Relaxed structures: Fm-3m Au(111) on R-3m CuGaO2(11-20)

8 cells of Au(111) on 2 of CuGaO2(11-20), with [10-1] along [1-10-1]; the film is strained by +2.8% and −2.5% in the plane and −0.2% along its normal. The learned potential PET-MAD placed the film on the substrate, for up to three pairs of terminations. DFT then relaxed up to 6 Å on each side of the interface, with the rest of the substrate held and the rest of the film rigid, and the same atoms of each slab alone.

The interface (Au40Cu30Ga30O60), relaxed in r2SCAN+rVV10:
160
Lattice="1.7089 5.7267 0 -10.2537 0 0 0 0 46.08" pbc="T T F"
O -5.307 1.853 6.757
O -0.18 1.853 6.757
O -8.362 3.861 6.751
O -3.235 3.861 6.751
Cu -8.543 5.72 6.886
Cu -3.417 5.72 6.886
Ga -6.836 2.856 6.953
Ga -1.709 2.856 6.953
Ga -4.273 2.861 8.125
Ga 0.854 2.861 8.125
O -7.748 1.826 8.292
O -2.621 1.826 8.292
O -5.923 3.894 8.288
O -0.796 3.894 8.288
Cu -5.983 5.723 8.367
Cu -0.856 5.723 8.367
O -5.14 1.857 9.715
O -0.013 1.857 9.715
O -8.529 3.866 9.712
O -3.402 3.866 9.712
Cu -8.54 5.725 9.726
Cu -3.413 5.725 9.726
Ga -6.835 2.862 9.768
Ga -1.709 2.862 9.768
O -7.692 1.848 11.22
O -2.565 1.848 11.22
Ga -4.272 2.864 11.177
Ga 0.855 2.864 11.177
O -5.977 3.877 11.219
O -0.85 3.877 11.219
Cu -5.979 5.725 11.218
Cu -0.852 5.725 11.218
Cu -5.127 0 12.678
Cu 0 0 12.678
O -5.127 1.851 12.678
O 0 1.851 12.678
Ga -6.836 2.863 12.678
Ga -1.709 2.863 12.678
O -8.545 3.876 12.678
O -3.418 3.876 12.678
Cu -7.69 0 14.158
Cu -2.563 0 14.158
O -7.69 1.851 14.158
O -2.563 1.851 14.158
Ga -4.272 2.863 14.158
Ga 0.854 2.863 14.158
O -5.981 3.876 14.158
O -0.854 3.876 14.158
Cu -5.127 0 15.638
Cu 0 0 15.638
O -5.127 1.851 15.638
O 0 1.851 15.638
Ga -6.836 2.863 15.638
Ga -1.709 2.863 15.638
O -8.545 3.876 15.638
O -3.418 3.876 15.638
Cu -7.69 0 17.118
Cu -2.563 0 17.118
O -7.69 1.851 17.118
O -2.563 1.851 17.118
Ga -4.272 2.863 17.118
Ga 0.854 2.863 17.118
O -5.981 3.876 17.118
O -0.854 3.876 17.118
Cu -5.127 0 18.598
Cu 0 0 18.598
O -5.127 1.851 18.598
O 0 1.851 18.598
Ga -6.836 2.863 18.598
Ga -1.709 2.863 18.598
O -8.545 3.876 18.598
O -3.418 3.876 18.598
Cu -7.69 0 20.078
Cu -2.563 0 20.078
O -7.69 1.851 20.078
O -2.563 1.851 20.078
Ga -4.272 2.863 20.078
Ga 0.854 2.863 20.078
O -5.981 3.876 20.078
O -0.854 3.876 20.078
Cu -5.127 0 21.558
Cu 0 0 21.558
O -5.127 1.851 21.558
O 0 1.851 21.558
Ga -6.836 2.863 21.558
Ga -1.709 2.863 21.558
O -8.545 3.876 21.558
O -3.418 3.876 21.558
Cu -7.69 0.001 23.025
Cu -2.564 0.001 23.032
O -7.691 1.848 23.025
O -2.559 1.848 23.033
Ga -4.269 2.861 23.044
Ga 0.852 2.867 23.043
O -5.98 3.881 23.024
O -0.859 3.882 23.032
Cu 0.003 0.011 24.493
O -5.13 1.845 24.485
O -0.005 1.865 24.505
Ga -6.834 2.865 24.496
Ga -1.708 2.865 24.519
O -8.539 3.884 24.482
O -3.411 3.865 24.507
Cu -3.42 5.719 24.495
Cu -7.687 0.003 25.924
Cu -2.564 0.003 25.949
O -7.721 1.84 25.964
O -2.567 1.836 26.005
Ga -4.27 2.836 26.041
Ga 0.855 2.896 26.037
O -5.946 3.892 25.965
O -0.851 3.896 26.004
Cu -10.201 0.031 27.321
O -5.259 1.792 27.315
O -8.414 3.943 27.311
Cu -3.468 5.703 27.339
O -0.054 1.856 27.386
Ga -6.836 2.868 27.378
O -3.357 3.877 27.394
Ga -1.705 2.866 27.467
Au -7.675 0.063 29.676
Au -2.152 1.52 29.738
Au -1.223 4.311 29.722
Au -4.864 0.722 29.827
Au -9.551 2.197 29.785
Au -4.099 3.659 29.771
Au 1.485 5.12 29.824
Au -6.814 2.917 29.875
Au -0.122 5.573 32.15
Au -9.281 0.55 32.16
Au -6.519 1.247 32.181
Au -3.744 1.991 32.159
Au -0.957 2.691 32.168
Au -8.454 3.418 32.179
Au -5.645 4.146 32.166
Au -2.869 4.836 32.167
Au -3.445 0.33 34.522
Au -0.668 1.046 34.522
Au -8.145 1.761 34.522
Au -5.367 2.477 34.522
Au -2.59 3.193 34.522
Au 0.187 3.909 34.522
Au -7.29 4.625 34.522
Au -4.513 5.341 34.522
Au -7.799 0.094 36.886
Au -5.022 0.81 36.886
Au -2.245 1.526 36.886
Au 0.532 2.242 36.886
Au -6.944 2.958 36.886
Au -4.167 3.674 36.886
Au -1.39 4.389 36.886
Au 1.387 5.105 36.886
Au -9.375 0.58 39.308
Au -6.598 1.296 39.308
Au -3.821 2.012 39.308
Au -1.044 2.728 39.308
Au -8.521 3.444 39.308
Au -5.744 4.16 39.308
Au -2.967 4.875 39.308
Au -0.19 5.591 39.308

The strained slab of Fm-3m Au(111) alone (Au40), relaxed in r2SCAN+rVV10:
40
Lattice="1.7089 5.7267 0 -10.2537 0 0 0 0 23.04" pbc="T T F"
Au -7.647 0.059 6.788
Au -4.87 0.774 6.787
Au -2.093 1.491 6.787
Au -9.569 2.206 6.787
Au -6.793 2.922 6.788
Au -4.016 3.638 6.787
Au -1.238 4.353 6.787
Au -8.716 5.07 6.787
Au -9.272 0.561 9.175
Au -6.495 1.277 9.175
Au -3.718 1.993 9.174
Au -0.941 2.709 9.175
Au -8.418 3.425 9.174
Au -5.64 4.141 9.175
Au -2.863 4.856 9.175
Au -0.087 5.572 9.174
Au -3.412 0.337 11.524
Au -0.635 1.053 11.524
Au -8.112 1.769 11.524
Au -5.335 2.485 11.524
Au -2.558 3.201 11.524
Au 0.219 3.917 11.524
Au -7.258 4.633 11.524
Au -4.481 5.348 11.524
Au -7.766 0.102 13.889
Au -4.989 0.818 13.889
Au -2.212 1.534 13.889
Au 0.565 2.25 13.889
Au -6.912 2.965 13.889
Au -4.135 3.681 13.889
Au -1.358 4.397 13.889
Au 1.419 5.113 13.889
Au -9.343 0.588 16.31
Au -6.566 1.304 16.31
Au -3.789 2.02 16.31
Au -1.012 2.736 16.31
Au -8.489 3.452 16.31
Au -5.712 4.167 16.31
Au -2.934 4.883 16.31
Au -0.158 5.599 16.31
